Relaxed structures from a DFT study of an O vacancy holding one H in amorphous In-Ga oxide (In:Ga = 1:2)

They can include metastable forms and reference structures, such as a clean host or a free molecule. Learned potentials proposed many of the starting structures, and made any amorphous part.

A periodic cell (Ga48HIn24O107, charge -1), relaxed in HSE06:
180
Lattice="13.0655 0 0 0 13.0655 0 0 0 13.0655" pbc="T T T"
O 11.927 0.222 0.009
O 4.333 7.637 0.12
O 7.371 8.854 0.237
H 9.795 4.334 0.421
Ga 1.871 10.047 0.426
O 7.292 4.04 0.499
Ga 7.489 2.221 0.62
O 12.295 8.2 0.556
O 3.819 2.591 0.696
O 1.213 0.808 0.918
O 9.227 1.753 0.946
O 2.896 5.659 1.167
Ga 0.923 5.308 1.269
O 11.302 11.007 1.31
In 3.301 0.445 1.402
O 6.642 6.532 1.375
O 7.824 12.103 1.431
Ga 12.799 12.284 1.418
O 1.969 8.554 1.494
O 11.716 2.47 1.725
Ga 3.261 3.903 1.817
Ga 3.396 7.427 1.812
O 1.369 11.299 1.799
O 1.428 3.704 1.965
Ga 7.588 5.088 1.979
Ga 9.511 11.307 2.034
Ga 7.287 8.467 2.069
O 5.644 9.446 2.06
O 6.547 1.726 2.201
Ga 12.805 8.093 2.336
Ga 10.343 1.486 2.403
Ga 11 5.689 2.426
O 4.944 12.373 2.377
O 8.938 9.647 2.473
O 0.614 6.487 2.632
In 0.504 2.014 2.653
O 9.246 5.247 2.737
Ga 6.705 12.973 2.66
O 11.116 7.531 2.99
O 10.064 12.78 2.971
O 12.749 0.045 3.057
Ga 4.858 10.653 3.157
O 2.616 1.078 3.265
O 4.226 6.983 3.301
O 4.188 3.68 3.408
Ga 5.899 2.893 3.518
O 7.944 7.598 3.542
Ga 1.602 10.522 3.462
O 6.949 4.36 3.58
O 0.154 9.374 3.554
Ga 9.649 8.404 3.821
O 11.843 4.771 3.852
O 3.283 10.182 3.986
O 10.117 2.068 4.17
O 7.596 12.7 4.214
In 0.519 5.798 4.613
O 12.817 2.12 4.66
In 8.345 5.708 4.669
O 1.68 4.135 4.813
O 5.599 10.949 4.803
Ga 0.011 0.21 4.87
O 5.497 1.682 4.864
O 10.299 9.789 4.937
In 9.563 0.231 4.966
Ga 11.193 3.42 4.959
O 0.94 11.442 4.989
In 3.441 0.856 5.113
Ga 3.452 4.091 5.111
Ga 3.931 7.046 5.052
In 12.212 10.318 5.142
O 2.105 7.143 5.316
O 9.691 7.154 5.366
Ga 7.161 11.504 5.602
O 9.573 4.293 5.7
O 11.663 12.466 5.844
O 4.44 5.397 5.925
O 1.429 0.668 6.022
O 4.9 8.269 6.008
O 7.539 9.651 6.078
O 7.037 6.367 6.194
In 4.239 10.226 6.203
O 3.272 2.652 6.31
O 12.599 6.508 6.275
O 8.968 11.888 6.344
Ga 6.497 1.622 6.426
In 0.967 2.783 6.43
O 8.393 1.539 6.466
O 3.743 12.395 6.539
Ga 6.652 8.116 6.568
O 12.058 3.563 6.685
Ga 10.788 6.808 6.725
O 6.835 3.581 6.773
O 12.936 9.382 6.828
Ga 8.685 3.338 6.942
In 9.398 9.871 6.876
O 6.589 12.728 6.927
Ga 5.944 5.172 7.124
In 1.412 7.958 7.058
In 1.752 11.831 7.064
O 2.512 9.832 7.367
O 1.463 4.721 7.534
O 10.416 8.285 7.806
Ga 11.649 12.383 7.786
O 5.386 1.514 7.895
Ga 12.834 5.372 7.945
Ga 5.039 12.637 8.045
In 8.519 0.012 8.11
Ga 3.877 2.474 8.13
O 10.966 5.632 8.127
O 5.088 10.726 8.105
O 10.822 10.762 8.209
O 10.59 0.693 8.255
Ga 11.924 9.207 8.335
O 0.377 1.973 8.408
O 3.04 7.271 8.369
O 6.879 8.299 8.389
O 0.262 12.033 8.406
In 11.521 2.653 8.553
O 9.523 3.231 8.561
O 4.187 4.239 8.578
Ga 2.729 5.458 8.65
O 0.226 7.13 8.679
O 2.984 1.027 8.772
O 6.378 5.682 8.856
O 8.212 11.194 9.007
In 3.163 9.072 9.534
In 6.508 10.074 9.534
O 7.809 1.243 9.632
O 12.512 4.346 9.64
Ga 7.492 7.089 9.642
Ga 1.493 1.365 9.699
O 5.365 12.724 9.912
Ga 10.764 5.595 9.97
O 12.684 9.343 9.977
O 9.08 6.363 10.101
O 2.456 10.957 10.121
Ga 8.936 2.67 10.241
In 5.643 4.434 10.329
O 2.076 5.24 10.336
In 9.665 10.593 10.366
Ga 0.234 7.632 10.467
In 0.384 11.302 10.476
Ga 6.25 1.156 10.59
O 8.115 8.95 10.562
O 4.945 2.465 10.731
O 4.868 9.425 10.688
O 11.368 11.805 10.657
O 7.492 3.614 10.903
O 0.785 0.256 10.951
O 10.158 4.171 11.023
O 2.012 2.612 11.094
Ga 0.704 4.134 11.083
O 1.927 8.014 11.109
O 10.198 1.663 11.247
O 11.85 6.676 11.182
In 4.057 11.72 11.267
O 6.875 6.527 11.447
Ga 10.603 13.033 11.779
In 8.518 5.178 11.93
O 9.072 12.009 11.938
Ga 3.605 2.169 11.961
O 4.584 5.214 11.956
In 2.778 6.312 12.007
O 10.292 9.411 11.996
O 12.737 2.908 12.109
O 6.108 11.284 12.068
Ga 8.739 8.354 12.2
O 3.654 0.369 12.4
O 6.877 1.001 12.398
Ga 0.351 1.245 12.433
O 0.848 5.434 12.537
O 0.348 10.532 12.515
Ga 7.454 12.297 12.7
In 10.796 3 12.874
Ga 5.72 6.387 12.872
O 9.496 6.824 12.895
In 5.369 9.533 12.931
Ga 11.733 9.849 12.991
O 3.519 10.61 13.017
Ga 11.377 6.6 13.06

A periodic cell (Ga48HIn24O107, charge +1), relaxed in r2SCAN:
180
Lattice="13.0655 0 0 0 13.0655 0 0 0 13.0655" pbc="T T T"
O 11.864 0.431 0.047
O 4.295 7.659 0.084
O 7.333 8.899 0.227
Ga 1.86 10.059 0.437
O 7.512 4.054 0.502
O 12.242 8.133 0.542
Ga 7.572 2.226 0.613
O 3.891 2.58 0.693
O 1.245 0.746 0.938
O 9.399 1.922 0.949
O 2.902 5.667 1.141
Ga 0.971 5.301 1.243
In 3.377 0.379 1.341
O 6.596 6.528 1.323
O 11.328 11.047 1.278
O 7.902 12.144 1.378
Ga 12.813 12.317 1.408
O 1.96 8.553 1.494
Ga 3.315 3.921 1.775
Ga 3.407 7.445 1.808
O 1.338 11.292 1.822
O 11.788 2.653 1.892
O 1.468 3.662 1.889
Ga 7.554 5.134 2
Ga 7.262 8.465 2.049
Ga 9.537 11.281 2.014
O 5.59 9.404 2.053
O 6.645 1.727 2.186
Ga 12.768 8.065 2.309
O 4.997 12.352 2.316
Ga 10.932 5.745 2.378
Ga 10.424 1.423 2.457
H 11.755 3.435 2.517
O 8.929 9.633 2.454
O 0.558 6.441 2.598
Ga 6.75 12.955 2.632
O 9.226 5.185 2.743
In 0.776 1.964 2.79
O 12.673 0.157 3.019
O 11.095 7.512 3.04
O 10.066 12.757 2.974
Ga 4.834 10.646 3.134
O 2.69 1.014 3.248
O 4.23 6.923 3.278
O 4.182 3.631 3.387
Ga 5.904 2.863 3.503
O 7.92 7.55 3.493
Ga 1.57 10.473 3.463
O 6.901 4.367 3.572
O 0.13 9.318 3.555
O 11.812 4.631 3.735
Ga 9.602 8.387 3.836
O 3.262 10.172 3.983
O 10.123 2.059 4.175
O 7.619 12.678 4.194
In 0.488 5.747 4.573
O 12.818 2.112 4.689
In 8.313 5.659 4.681
O 5.516 1.639 4.84
O 1.654 4.062 4.759
O 5.571 10.977 4.769
Ga 13.03 0.188 4.878
O 0.865 11.439 4.949
In 9.568 0.211 4.997
Ga 11.171 3.405 5.026
Ga 3.912 7.007 5.029
O 10.23 9.769 4.954
In 3.471 0.822 5.138
Ga 3.433 4.062 5.08
In 12.152 10.277 5.123
O 2.073 7.092 5.266
O 9.623 7.137 5.383
Ga 7.158 11.461 5.558
O 9.579 4.285 5.758
O 4.4 5.366 5.914
O 11.608 12.477 5.851
O 1.427 0.639 6.004
O 4.873 8.233 5.99
O 7.505 9.608 6.003
O 6.984 6.32 6.164
O 12.533 6.437 6.231
In 4.231 10.196 6.168
O 3.271 2.637 6.306
O 8.951 11.832 6.332
Ga 6.506 1.599 6.415
O 8.411 1.528 6.504
In 0.968 2.748 6.469
Ga 6.633 8.075 6.531
O 3.73 12.35 6.55
O 12.036 3.533 6.738
Ga 10.725 6.759 6.736
O 6.829 3.551 6.77
O 12.917 9.365 6.806
In 9.322 9.815 6.93
O 6.573 12.677 6.901
Ga 8.674 3.34 7.01
In 1.395 7.925 7.012
In 1.721 11.791 7.048
Ga 5.899 5.134 7.121
O 2.49 9.796 7.325
O 1.422 4.69 7.546
O 10.378 8.237 7.834
Ga 11.62 12.362 7.803
O 5.385 1.476 7.874
Ga 12.788 5.348 7.909
Ga 5.022 12.587 8.023
Ga 3.902 2.474 8.126
O 5.061 10.65 8.114
In 8.474 12.988 8.074
O 10.948 5.616 8.166
O 10.814 10.728 8.223
O 10.535 0.661 8.284
O 3.041 7.244 8.318
O 6.957 8.271 8.343
Ga 11.916 9.142 8.315
O 0.248 12.068 8.399
O 0.372 1.989 8.464
In 11.489 2.592 8.618
O 4.21 4.253 8.552
Ga 2.724 5.444 8.626
O 0.185 7.142 8.643
O 9.499 3.267 8.669
O 2.997 1.032 8.765
O 6.448 5.647 8.821
O 8.224 11.086 8.958
In 3.201 9.089 9.433
In 6.516 10.009 9.546
O 7.71 1.112 9.612
Ga 7.572 7.06 9.61
Ga 1.521 1.354 9.711
O 12.393 4.335 9.745
O 5.334 12.676 9.884
O 12.656 9.374 9.962
O 2.455 10.97 10.04
Ga 10.858 5.619 10.052
O 9.087 6.138 10.099
Ga 8.781 2.475 10.176
In 5.692 4.47 10.332
O 2.032 5.255 10.311
In 9.741 10.614 10.315
Ga 0.262 7.685 10.435
In 0.401 11.295 10.45
O 8.159 8.835 10.538
Ga 6.167 1.086 10.615
O 11.416 11.894 10.621
O 4.98 2.494 10.705
O 4.852 9.422 10.703
O 7.591 3.6 10.941
O 0.831 0.238 10.976
O 10.26 1.812 11.118
O 2.025 2.62 11.113
Ga 0.705 4.152 11.104
O 11.842 6.83 11.142
O 1.952 8.068 11.06
In 4.023 11.702 11.23
O 6.786 6.464 11.367
Ga 10.644 0.054 11.717
O 9.084 12.137 11.799
O 10.501 4.693 11.893
Ga 3.643 2.224 11.953
O 4.538 5.166 11.964
In 8.461 5.252 11.963
In 2.758 6.352 11.972
O 10.262 9.522 12.026
O 6.132 11.296 12.029
O 12.836 2.919 12.205
Ga 8.75 8.441 12.246
O 3.711 0.403 12.333
O 6.938 1.028 12.391
Ga 0.464 1.254 12.439
O 0.79 5.489 12.523
O 0.346 10.549 12.513
Ga 7.489 12.293 12.653
Ga 5.659 6.401 12.83
In 10.906 2.931 12.877
In 5.339 9.563 12.924
Ga 11.281 6.454 12.958
O 9.417 6.903 12.979
Ga 11.757 9.808 13.006
O 3.502 10.69 13.054

A periodic cell (Ga48HIn24O107, charge +1), relaxed in HSE06:
180
Lattice="13.0655 0 0 0 13.0655 0 0 0 13.0655" pbc="T T T"
O 11.919 0.379 0.033
O 4.307 7.675 0.082
O 7.306 8.852 0.226
Ga 1.841 10.072 0.416
O 7.671 3.986 0.511
O 12.225 8.129 0.546
Ga 7.697 2.162 0.673
O 3.896 2.616 0.694
O 1.31 0.802 0.932
O 9.514 1.822 1.009
O 2.903 5.699 1.132
Ga 0.973 5.318 1.259
O 6.591 6.46 1.308
O 11.276 11.02 1.253
In 3.423 0.439 1.353
O 7.884 12.121 1.394
Ga 12.753 12.276 1.375
O 1.989 8.609 1.519
Ga 3.334 3.96 1.778
Ga 3.416 7.476 1.799
O 1.261 11.297 1.794
O 11.85 2.691 1.878
O 1.5 3.707 1.931
Ga 7.579 5.095 1.98
Ga 9.505 11.253 2.025
Ga 7.252 8.472 2.059
O 5.589 9.424 2.058
O 6.668 1.713 2.197
Ga 12.718 8.061 2.317
O 4.995 12.361 2.333
Ga 10.929 5.736 2.387
Ga 10.653 1.292 2.498
H 11.794 3.45 2.516
O 8.902 9.608 2.458
O 0.544 6.458 2.606
Ga 6.749 12.947 2.644
In 0.82 1.964 2.736
O 9.223 5.212 2.764
O 12.531 0.232 2.921
O 11.067 7.506 3.04
O 10.026 12.685 3.024
Ga 4.822 10.654 3.148
O 2.699 1.001 3.258
O 4.2 6.947 3.285
O 4.193 3.644 3.387
Ga 1.554 10.456 3.415
Ga 5.908 2.854 3.502
O 7.892 7.551 3.505
O 0.11 9.316 3.544
O 6.918 4.343 3.554
O 11.813 4.642 3.746
Ga 9.58 8.37 3.841
O 3.237 10.217 3.974
O 10.228 1.995 4.178
O 7.582 12.681 4.223
O 12.92 2.097 4.623
In 0.494 5.766 4.579
In 8.293 5.663 4.675
Ga 13.017 0.208 4.844
O 5.501 1.652 4.848
O 1.665 4.112 4.795
O 5.563 10.95 4.788
O 10.24 9.752 4.945
O 0.822 11.48 4.862
In 9.525 0.214 4.997
Ga 11.135 3.422 5.006
Ga 3.907 7.019 5.037
Ga 3.442 4.069 5.08
In 12.149 10.29 5.101
In 3.456 0.823 5.153
O 2.073 7.11 5.294
O 9.613 7.122 5.386
Ga 7.138 11.462 5.583
O 9.539 4.26 5.734
O 11.612 12.486 5.835
O 4.404 5.374 5.914
O 1.416 0.621 6.01
O 4.867 8.247 5.998
O 7.508 9.615 6.033
O 6.976 6.326 6.157
O 12.532 6.434 6.227
In 4.234 10.208 6.2
O 3.255 2.641 6.295
O 8.942 11.837 6.343
Ga 6.496 1.6 6.416
In 0.963 2.751 6.442
O 8.397 1.527 6.501
Ga 6.628 8.077 6.532
O 3.72 12.36 6.561
O 12.018 3.472 6.679
Ga 10.737 6.769 6.726
O 6.823 3.553 6.785
O 12.924 9.386 6.781
In 9.345 9.82 6.896
O 6.573 12.689 6.917
Ga 8.663 3.332 7.013
In 1.413 7.963 7.023
In 1.7 11.793 7.011
Ga 5.904 5.141 7.118
O 2.487 9.825 7.327
O 1.407 4.687 7.563
O 10.405 8.258 7.803
Ga 11.616 12.371 7.78
O 5.366 1.484 7.86
Ga 12.806 5.392 7.924
Ga 5.021 12.606 8.04
Ga 3.891 2.489 8.112
O 5.08 10.678 8.114
In 8.472 12.987 8.083
O 10.964 5.616 8.15
O 10.8 10.743 8.211
O 10.535 0.663 8.282
O 6.945 8.251 8.342
Ga 11.921 9.186 8.292
O 3.021 7.26 8.354
O 0.239 12.047 8.378
O 0.368 2.002 8.45
In 11.492 2.602 8.565
O 4.188 4.257 8.563
Ga 2.707 5.448 8.641
O 0.205 7.156 8.633
O 9.506 3.248 8.664
O 2.992 1.068 8.78
O 6.43 5.647 8.822
O 8.209 11.113 9.006
In 3.181 9.075 9.497
In 6.515 9.984 9.518
O 7.709 1.113 9.614
Ga 7.569 7.047 9.612
Ga 1.509 1.374 9.706
O 12.382 4.333 9.737
O 12.675 9.381 9.932
O 5.315 12.71 9.905
Ga 10.862 5.61 10.044
O 9.094 6.126 10.083
O 2.45 10.947 10.088
Ga 8.787 2.469 10.18
In 5.693 4.469 10.329
O 2.013 5.238 10.32
In 9.726 10.632 10.328
Ga 0.253 7.692 10.425
In 0.392 11.306 10.441
O 8.132 8.818 10.531
Ga 6.182 1.095 10.647
O 11.404 11.894 10.624
O 5 2.506 10.74
O 4.862 9.436 10.696
O 7.594 3.617 10.903
O 0.842 0.237 10.963
O 2.013 2.608 11.141
Ga 0.679 4.144 11.113
O 11.852 6.816 11.135
O 1.939 8.037 11.076
O 10.22 1.799 11.177
In 4.025 11.717 11.242
O 6.805 6.445 11.366
Ga 10.644 0.05 11.735
O 9.1 12.111 11.845
O 10.51 4.684 11.901
O 4.54 5.2 11.938
In 8.473 5.232 11.946
Ga 3.646 2.229 11.958
In 2.746 6.326 11.975
O 10.247 9.492 11.992
O 6.114 11.311 12.067
O 12.807 2.885 12.177
Ga 8.725 8.421 12.232
O 3.747 0.416 12.356
O 7 1.03 12.409
Ga 0.499 1.253 12.435
O 0.791 5.462 12.54
O 0.319 10.522 12.491
Ga 7.492 12.287 12.666
Ga 5.664 6.422 12.814
In 10.902 2.936 12.909
Ga 11.268 6.44 12.948
O 9.412 6.89 12.95
In 5.331 9.578 12.932
Ga 11.73 9.787 12.985
O 3.486 10.685 13.035

A periodic cell (Ga48HIn24O107, charge +1), relaxed in r2SCAN:
180
Lattice="13.0655 0 0 0 13.0655 0 0 0 13.0655" pbc="T T T"
O 4.301 7.623 0.105
H 10.559 4.827 0.208
O 7.366 8.896 0.224
O 7.389 4.032 0.523
Ga 1.876 10.051 0.456
Ga 7.496 2.202 0.623
O 12.304 8.267 0.565
O 3.879 2.552 0.736
O 1.183 0.751 0.928
O 9.259 1.793 1.003
O 2.891 5.634 1.141
Ga 0.945 5.284 1.249
O 6.643 6.526 1.313
O 11.351 11.144 1.281
In 3.303 0.375 1.423
O 7.886 12.125 1.393
Ga 12.866 12.387 1.404
O 1.935 8.525 1.493
Ga 3.284 3.884 1.814
Ga 3.386 7.411 1.813
O 1.428 11.329 1.821
O 11.717 2.493 1.894
O 1.44 3.656 1.901
Ga 7.559 5.111 2.014
Ga 7.292 8.476 2.047
O 5.623 9.404 2.045
Ga 9.552 11.34 2.051
O 6.577 1.711 2.202
Ga 12.857 8.102 2.332
O 8.98 9.659 2.434
O 4.964 12.343 2.355
Ga 10.316 1.515 2.546
Ga 11.007 5.706 2.467
O 0.586 6.447 2.603
Ga 6.727 12.947 2.645
O 9.257 5.178 2.716
In 0.552 2.038 2.778
O 11.148 7.538 2.998
O 10.088 12.794 3.03
O 12.776 0.072 3.089
Ga 4.847 10.624 3.137
O 2.601 1.072 3.278
O 4.235 6.914 3.278
O 4.188 3.648 3.411
Ga 5.901 2.863 3.526
O 7.968 7.561 3.472
Ga 1.601 10.543 3.488
O 6.926 4.355 3.594
O 0.158 9.387 3.554
Ga 9.654 8.409 3.793
O 11.823 4.766 3.903
O 3.279 10.138 3.987
O 7.612 12.67 4.203
O 10.048 2.095 4.277
In 0.539 5.761 4.585
In 8.356 5.666 4.67
O 12.754 2.114 4.761
O 1.661 4.052 4.787
O 5.588 10.927 4.775
Ga 13.061 0.191 4.918
O 5.503 1.634 4.859
O 10.267 9.777 4.946
In 9.572 0.207 5.033
Ga 11.186 3.424 5.038
Ga 3.937 6.995 5.035
O 0.928 11.441 5.016
In 3.443 0.83 5.132
Ga 3.44 4.054 5.105
In 12.183 10.31 5.139
O 2.105 7.094 5.283
O 9.661 7.166 5.337
Ga 7.158 11.448 5.562
O 9.583 4.303 5.781
O 4.423 5.357 5.931
O 11.633 12.455 5.873
O 4.891 8.21 6.015
O 7.516 9.594 6.024
O 1.423 0.658 6.061
O 7.025 6.317 6.162
O 12.597 6.497 6.242
In 4.228 10.171 6.164
O 3.281 2.634 6.326
O 8.95 11.819 6.342
Ga 6.498 1.579 6.428
O 8.397 1.507 6.538
In 0.967 2.746 6.497
Ga 6.652 8.062 6.549
O 3.74 12.338 6.54
Ga 10.78 6.826 6.667
O 6.824 3.534 6.764
O 12.054 3.581 6.801
O 12.926 9.347 6.811
In 9.347 9.805 6.903
O 6.568 12.653 6.911
Ga 8.671 3.328 6.998
In 1.386 7.891 7.038
Ga 5.938 5.131 7.108
In 1.755 11.779 7.081
O 2.501 9.762 7.345
O 1.419 4.673 7.56
Ga 12.753 5.291 7.829
O 10.392 8.235 7.846
Ga 11.633 12.352 7.817
O 5.399 1.459 7.903
Ga 5.019 12.561 8.027
Ga 3.913 2.458 8.129
O 10.909 5.646 8.066
O 5.06 10.619 8.118
In 8.47 12.962 8.087
O 10.817 10.718 8.206
O 10.54 0.644 8.292
O 3.02 7.205 8.35
Ga 11.927 9.161 8.318
O 6.97 8.219 8.367
O 0.262 12.053 8.406
O 0.367 2.051 8.534
O 4.194 4.229 8.598
O 2.993 1.011 8.74
In 11.463 2.582 8.681
O 9.477 3.255 8.667
Ga 2.702 5.408 8.659
O 0.161 7.069 8.674
O 6.485 5.596 8.829
O 8.218 11.051 8.955
In 3.238 9.062 9.43
In 6.522 9.971 9.543
O 7.7 1.077 9.623
Ga 7.587 7.007 9.637
Ga 1.54 1.336 9.708
O 12.258 4.394 9.793
Ga 10.892 5.809 9.891
O 5.306 12.652 9.892
O 12.694 9.342 9.957
O 2.495 10.938 10.042
Ga 8.764 2.451 10.168
O 9.117 6.035 10.165
In 5.681 4.422 10.326
O 2.005 5.175 10.342
In 9.728 10.545 10.3
Ga 0.291 7.656 10.435
In 0.442 11.259 10.443
O 8.221 8.778 10.527
Ga 6.158 1.048 10.62
O 11.428 11.791 10.573
O 4.969 2.453 10.734
O 4.894 9.334 10.701
O 0.856 0.189 10.938
O 10.273 1.761 11.04
O 7.584 3.569 10.956
Ga 0.612 4.185 11.124
O 1.973 8.024 11.067
O 2.014 2.522 11.208
O 11.826 6.833 11.171
In 4.029 11.686 11.266
O 6.813 6.452 11.385
Ga 10.654 13.051 11.601
O 9.083 12.095 11.767
Ga 3.661 2.168 12.005
O 4.551 5.153 11.952
In 8.425 5.201 12.018
In 2.761 6.308 11.987
O 10.297 9.502 12.04
O 6.153 11.255 12.011
O 12.811 2.904 12.145
Ga 8.775 8.428 12.256
O 3.687 0.35 12.411
O 6.903 0.985 12.392
Ga 0.585 1.293 12.359
O 10.326 4.388 12.423
O 0.757 5.521 12.536
O 0.382 10.59 12.522
Ga 7.501 12.267 12.658
Ga 5.664 6.367 12.847
O 9.475 6.885 12.94
In 5.361 9.517 12.913
O 11.886 0.41 12.96
In 10.977 2.501 12.993
Ga 11.37 6.724 13.05
Ga 11.765 9.931 13.008
O 3.526 10.608 13.033

A periodic cell (Ga48HIn24O107, charge +1), relaxed in HSE06:
180
Lattice="13.0655 0 0 0 13.0655 0 0 0 13.0655" pbc="T T T"
O 4.305 7.626 0.109
O 7.36 8.874 0.219
H 10.505 4.807 0.254
Ga 1.863 10.045 0.441
O 7.423 4.023 0.517
Ga 7.517 2.197 0.635
O 12.282 8.269 0.567
O 3.865 2.554 0.743
O 1.195 0.756 0.924
O 9.274 1.789 1.018
O 2.885 5.627 1.134
Ga 0.936 5.28 1.267
O 6.635 6.51 1.309
O 11.339 11.152 1.26
In 3.319 0.403 1.438
O 7.89 12.135 1.403
Ga 12.858 12.394 1.393
O 1.925 8.522 1.48
Ga 3.28 3.884 1.823
Ga 3.375 7.409 1.8
O 1.395 11.314 1.801
O 11.727 2.477 1.885
O 1.44 3.665 1.934
Ga 7.564 5.109 2.003
Ga 7.301 8.498 2.049
Ga 9.554 11.346 2.047
O 5.646 9.435 2.05
O 6.582 1.714 2.208
Ga 12.861 8.102 2.323
O 8.982 9.668 2.432
O 4.967 12.354 2.375
Ga 11.01 5.716 2.473
Ga 10.333 1.506 2.55
O 0.592 6.453 2.613
O 9.256 5.2 2.714
Ga 6.729 12.951 2.65
In 0.555 2.025 2.762
O 11.154 7.545 2.995
O 10.084 12.79 3.039
O 12.78 0.073 3.08
Ga 4.851 10.634 3.151
O 2.61 1.068 3.288
O 4.198 6.939 3.283
O 4.192 3.66 3.414
Ga 5.904 2.87 3.529
O 7.975 7.574 3.464
O 0.166 9.386 3.546
Ga 1.599 10.549 3.471
O 6.939 4.353 3.584
Ga 9.661 8.41 3.78
O 11.83 4.774 3.901
O 3.274 10.168 3.979
O 7.604 12.667 4.21
O 10.078 2.078 4.283
In 0.548 5.771 4.587
O 12.778 2.121 4.745
In 8.367 5.672 4.659
O 1.67 4.082 4.818
O 5.587 10.912 4.795
Ga 13.056 0.198 4.91
O 5.499 1.652 4.867
O 10.293 9.775 4.93
In 9.557 0.206 5.028
Ga 11.193 3.43 5.026
Ga 3.937 7.002 5.042
O 0.924 11.443 5.003
In 3.439 0.835 5.142
Ga 3.448 4.06 5.112
In 12.204 10.301 5.129
O 2.111 7.091 5.319
O 9.671 7.164 5.322
Ga 7.148 11.457 5.578
O 9.576 4.292 5.762
O 4.44 5.36 5.93
O 11.637 12.455 5.864
O 4.897 8.218 6.014
O 7.527 9.606 6.05
O 1.419 0.657 6.055
O 7.04 6.329 6.148
O 12.6 6.495 6.23
In 4.233 10.175 6.187
O 3.276 2.636 6.321
O 8.948 11.828 6.344
Ga 6.497 1.587 6.432
O 8.394 1.507 6.535
In 0.966 2.747 6.489
Ga 6.658 8.069 6.544
O 3.732 12.347 6.544
Ga 10.795 6.841 6.651
O 6.834 3.539 6.771
O 12.055 3.578 6.786
O 12.935 9.34 6.799
In 9.377 9.817 6.861
O 6.573 12.673 6.916
Ga 8.678 3.323 6.989
Ga 5.964 5.144 7.093
In 1.404 7.905 7.058
In 1.748 11.776 7.056
O 2.511 9.773 7.359
O 1.409 4.655 7.582
Ga 12.755 5.301 7.807
O 10.412 8.258 7.812
Ga 11.635 12.356 7.801
O 5.386 1.467 7.896
O 10.919 5.662 8.05
Ga 5.024 12.575 8.033
Ga 3.902 2.464 8.123
O 5.091 10.648 8.1
In 8.474 12.965 8.088
O 10.804 10.732 8.195
O 10.546 0.644 8.29
Ga 11.926 9.2 8.3
O 3.007 7.204 8.391
O 6.956 8.198 8.365
O 0.26 12.023 8.386
O 0.358 2.047 8.523
In 11.466 2.586 8.648
O 4.159 4.219 8.633
O 2.982 1.033 8.746
O 9.485 3.237 8.657
Ga 2.676 5.402 8.687
O 0.186 7.044 8.665
O 6.464 5.59 8.828
O 8.204 11.082 8.992
In 3.217 9.039 9.491
In 6.523 9.951 9.504
O 7.698 1.079 9.615
Ga 7.577 6.995 9.638
Ga 1.528 1.342 9.708
O 12.222 4.385 9.796
Ga 10.888 5.813 9.872
O 12.723 9.335 9.921
O 5.284 12.671 9.904
O 9.116 6.03 10.147
O 2.493 10.91 10.088
Ga 8.768 2.443 10.164
In 5.672 4.412 10.32
In 9.702 10.558 10.317
O 1.978 5.141 10.367
Ga 0.287 7.648 10.416
In 0.437 11.258 10.437
O 8.211 8.776 10.516
Ga 6.166 1.047 10.627
O 11.416 11.771 10.581
O 4.908 9.354 10.689
O 4.985 2.453 10.77
O 0.829 0.185 10.919
O 7.588 3.58 10.924
O 10.248 1.742 11.068
Ga 0.551 4.208 11.134
O 1.966 7.979 11.073
O 2.014 2.472 11.24
O 11.833 6.82 11.158
In 4.039 11.68 11.281
O 6.83 6.449 11.387
Ga 10.66 13.04 11.611
O 9.088 12.087 11.796
O 4.558 5.184 11.928
Ga 3.666 2.141 12.013
In 8.432 5.188 11.997
In 2.747 6.274 11.996
O 10.286 9.492 12.028
O 12.804 2.887 12.127
O 6.133 11.272 12.059
Ga 8.764 8.414 12.24
Ga 0.615 1.296 12.348
O 3.7 0.333 12.441
O 6.927 0.991 12.394
O 10.314 4.374 12.466
O 0.371 10.558 12.497
O 0.741 5.511 12.557
Ga 7.501 12.271 12.67
Ga 5.671 6.383 12.837
O 9.478 6.873 12.906
In 5.361 9.523 12.925
O 11.899 0.403 12.959
In 10.984 2.488 12.993
Ga 11.367 6.718 13.044
Ga 11.752 9.928 13
O 3.517 10.578 13.019
